Relaxed point defects in ZrTa2C3 (C2/c)

Each is one defect in a periodic cell, named by the atoms that it adds and removes. Nearby atoms may have rearranged, and its site needn't be the most stable one. Unless it was free, the lattice is the bulk crystal's, which may come from another functional.

Cu in place of one Zr atom (C36CuTa24Zr11), relaxed in r2SCAN:
72
Lattice="-1.853 0 10.4982 -10.1765 -4.8075 10.5012 20.3529 0 -21.0024" pbc="T T T"
Ta 15.279 -0.798 -15.763
C 14.328 -2.37 -14.494
C 17.148 -0.8 -14.483
Ta 13.407 -0.81 -13.148
C 12.511 -2.368 -11.776
C 15.226 -0.803 -11.767
Ta 11.58 -3.972 -10.536
Ta 14.32 -2.4 -10.538
Ta 11.558 -0.809 -10.526
C 10.622 -2.428 -9.233
C 13.399 -0.766 -9.248
Ta 9.713 -4.053 -7.877
Zr 12.493 -2.399 -7.887
Zr 9.713 -0.787 -7.877
Zr 15.314 -0.817 -7.879
C 8.804 -2.428 -6.52
C 11.577 -0.763 -6.514
Ta 10.635 -2.403 -5.271
Ta 7.846 -3.972 -5.217
Ta 5.106 -2.4 -5.215
Ta 7.868 -0.809 -5.227
C 4.148 -4.029 -3.998
C 9.696 -4.031 -3.998
C 6.915 -2.368 -3.977
C 4.2 -0.803 -3.987
C 9.746 -0.79 -3.992
Zr 6.015 -4.008 -2.604
Zr 3.229 -2.402 -2.623
Zr 8.787 -2.398 -2.628
Ta 6.02 -0.81 -2.605
C 2.33 -4.032 -1.257
C 7.878 -4.031 -1.257
C 5.099 -2.37 -1.259
C 2.278 -0.8 -1.27
C 7.828 -0.79 -1.263
Ta 4.165 -4.002 0.002
Ta 1.355 -2.374 0.037
Ta 6.939 -2.403 0.016
Ta 4.147 -0.798 0.009
C 0.516 -4.014 1.248
C 0.446 -0.745 1.24
C 6.045 -4.002 1.27
C 3.213 -2.427 1.275
C 5.996 -0.763 1.259
Ta 2.277 -3.973 2.629
Cu -0.463 -2.794 2.625
Zr 5.081 -2.399 2.632
Zr 2.259 -0.817 2.624
C -1.443 -4.014 4.001
C 4.124 -4.003 3.976
C 1.41 -2.43 3.995
C 4.175 -0.766 3.993
C -1.372 -0.745 4.009
Ta 0.435 -3.967 5.215
Ta -2.282 -2.374 5.212
Ta 0.441 -0.819 5.205
C -3.257 -4.032 6.506
C -0.48 -2.366 6.515
Zr -6.941 -4.008 7.854
Zr -1.39 -3.992 7.874
Zr -4.156 -2.402 7.872
Ta -1.39 -0.804 7.874
C -5.074 -4.029 9.247
C -2.299 -2.366 9.233
Ta -3.214 -3.967 10.532
Ta -3.221 -0.819 10.542
C -6.903 -4.003 11.771
C -4.189 -2.43 11.752
Ta -5.056 -3.973 13.118
C -8.825 -4.002 14.477
C -5.993 -2.427 14.472
Ta -6.944 -4.002 15.745

Cu in place of one Ta atom (C36CuTa23Zr12), relaxed in r2SCAN:
72
Lattice="-1.853 0 10.4982 -10.1765 -4.8075 10.5012 20.3529 0 -21.0024" pbc="T T T"
Ta 15.277 -0.815 -15.76
C 14.323 -2.381 -14.482
C 17.143 -0.807 -14.476
Ta 13.412 -0.802 -13.154
C 12.508 -2.378 -11.773
C 15.223 -0.805 -11.775
Ta 11.562 -0.8 -10.525
C 10.658 -2.387 -9.301
C 13.399 -0.777 -9.245
Cu 9.713 -3.582 -7.877
Zr 12.466 -2.421 -7.875
Zr 9.713 -0.799 -7.877
Zr 15.299 -0.789 -7.878
C 8.768 -2.387 -6.452
C 11.579 -0.778 -6.513
Ta 7.88 -4.027 -5.27
Ta 5.09 -2.408 -5.253
Ta 10.622 -2.44 -5.279
Ta 7.864 -0.8 -5.228
C 4.151 -4.04 -4.008
C 9.696 -4.043 -3.992
C 6.918 -2.378 -3.98
C 4.203 -0.805 -3.979
C 9.748 -0.811 -3.987
Zr 3.237 -2.406 -2.652
Zr 6.017 -4.011 -2.628
Zr 8.787 -2.415 -2.628
Ta 6.015 -0.802 -2.599
C 2.336 -4.046 -1.278
C 7.877 -4.043 -1.263
C 5.103 -2.381 -1.271
C 2.283 -0.807 -1.278
C 7.825 -0.811 -1.268
Ta 4.148 -4.01 -0.037
Ta 1.401 -2.434 -0.035
Ta 6.951 -2.44 0.024
Ta 4.15 -0.815 0.007
C 5.993 -4.017 1.203
C 0.481 -0.837 1.182
C 0.495 -4.006 1.27
C 3.223 -2.437 1.27
C 5.995 -0.778 1.258
Ta 2.312 -4.002 2.614
Zr -0.463 -2.363 2.625
Zr 5.107 -2.421 2.62
Zr 2.274 -0.789 2.622
C -1.421 -4.006 3.979
C 4.131 -4.012 3.974
C 1.402 -2.436 3.976
C 4.175 -0.777 3.99
C -1.407 -0.837 4.067
Ta 0.446 -4.005 5.233
Ta 0.443 -0.796 5.221
Ta -5.074 -4.01 5.286
Ta -2.328 -2.434 5.284
C -3.262 -4.046 6.527
C -0.481 -2.38 6.519
Zr -6.943 -4.011 7.877
Zr -1.39 -4.013 7.874
Zr -4.164 -2.406 7.901
Ta -1.39 -0.809 7.874
C -2.298 -2.38 9.228
C -5.077 -4.04 9.258
Ta -8.807 -4.027 10.519
Ta -3.225 -4.005 10.514
Ta -6.016 -2.408 10.502
Ta -3.223 -0.796 10.526
C -6.911 -4.012 11.773
C -4.182 -2.436 11.771
Ta -5.091 -4.002 13.133
C -8.772 -4.017 14.544
C -6.002 -2.437 14.478

Cu in place of one C atom (C35CuTa24Zr12), relaxed in r2SCAN:
72
Lattice="-1.853 0 10.4982 -10.1765 -4.8075 10.5012 20.3529 0 -21.0024" pbc="T T T"
C 14.326 -2.375 -14.485
C 17.142 -0.802 -14.482
Ta 13.415 -0.805 -13.107
C 12.52 -2.359 -11.794
C 15.211 -0.807 -11.797
Ta 11.667 -3.87 -10.601
Ta 16.941 -0.822 -10.593
Ta 11.517 -0.809 -10.495
C 10.623 -2.423 -9.229
C 13.398 -0.771 -9.243
Zr 12.476 -2.412 -7.89
Zr 9.726 -0.798 -7.888
Zr 15.281 -0.796 -7.885
Ta 9.647 -3.895 -7.74
C 8.788 -2.403 -6.496
C 11.582 -0.773 -6.504
Ta 7.865 -0.807 -5.257
Ta 13.419 -0.809 -5.28
Ta 7.857 -4.023 -5.228
Ta 5.078 -2.411 -5.232
Ta 10.658 -2.398 -5.244
C 4.15 -4.035 -3.996
C 9.695 -4.031 -3.995
C 6.918 -2.371 -3.98
C 4.203 -0.804 -3.98
C 9.744 -0.801 -3.986
Zr 6.017 -4.002 -2.65
Zr 3.24 -2.392 -2.647
Zr 8.774 -2.404 -2.643
Ta 6.014 -0.807 -2.577
C 2.34 -4.057 -1.281
C 7.874 -4.031 -1.265
C 5.11 -2.371 -1.271
C 2.29 -0.806 -1.278
C 7.823 -0.807 -1.279
Ta 1.47 -2.548 -0.085
Ta 4.187 -3.978 0.011
Ta 6.962 -2.445 0.002
Ta 4.113 -0.813 0.001
C 5.993 -0.77 1.242
C 0.497 -4.015 1.269
C 6.035 -4.003 1.271
C 3.228 -2.438 1.268
Cu 0.439 -0.756 1.258
Ta 2.297 -3.987 2.612
Zr 5.078 -2.413 2.611
Zr -0.509 -2.492 2.707
Zr 2.414 -0.806 2.708
C -1.433 -4.018 3.992
C 4.124 -4.01 3.98
C 1.408 -2.442 3.99
C -1.387 -0.77 4.01
C 4.191 -0.768 4.004
Ta 0.462 -0.81 5.226
Ta 0.475 -3.999 5.257
Ta -2.304 -2.369 5.261
C -3.258 -4.037 6.506
C -0.48 -2.378 6.517
Zr -6.934 -4.022 7.848
Zr -4.159 -2.414 7.846
Zr -1.4 -4.006 7.853
Ta -1.389 -0.807 7.941
C -5.071 -4.041 9.24
C -2.302 -2.387 9.219
Ta -3.206 -3.979 10.496
Ta -5.997 -2.438 10.504
C -6.897 -3.998 11.768
C -4.194 -2.436 11.769
Ta -5.103 -3.977 13.097
C -8.819 -3.991 14.498
C -6.002 -2.427 14.477
Ta -6.964 -3.996 15.763
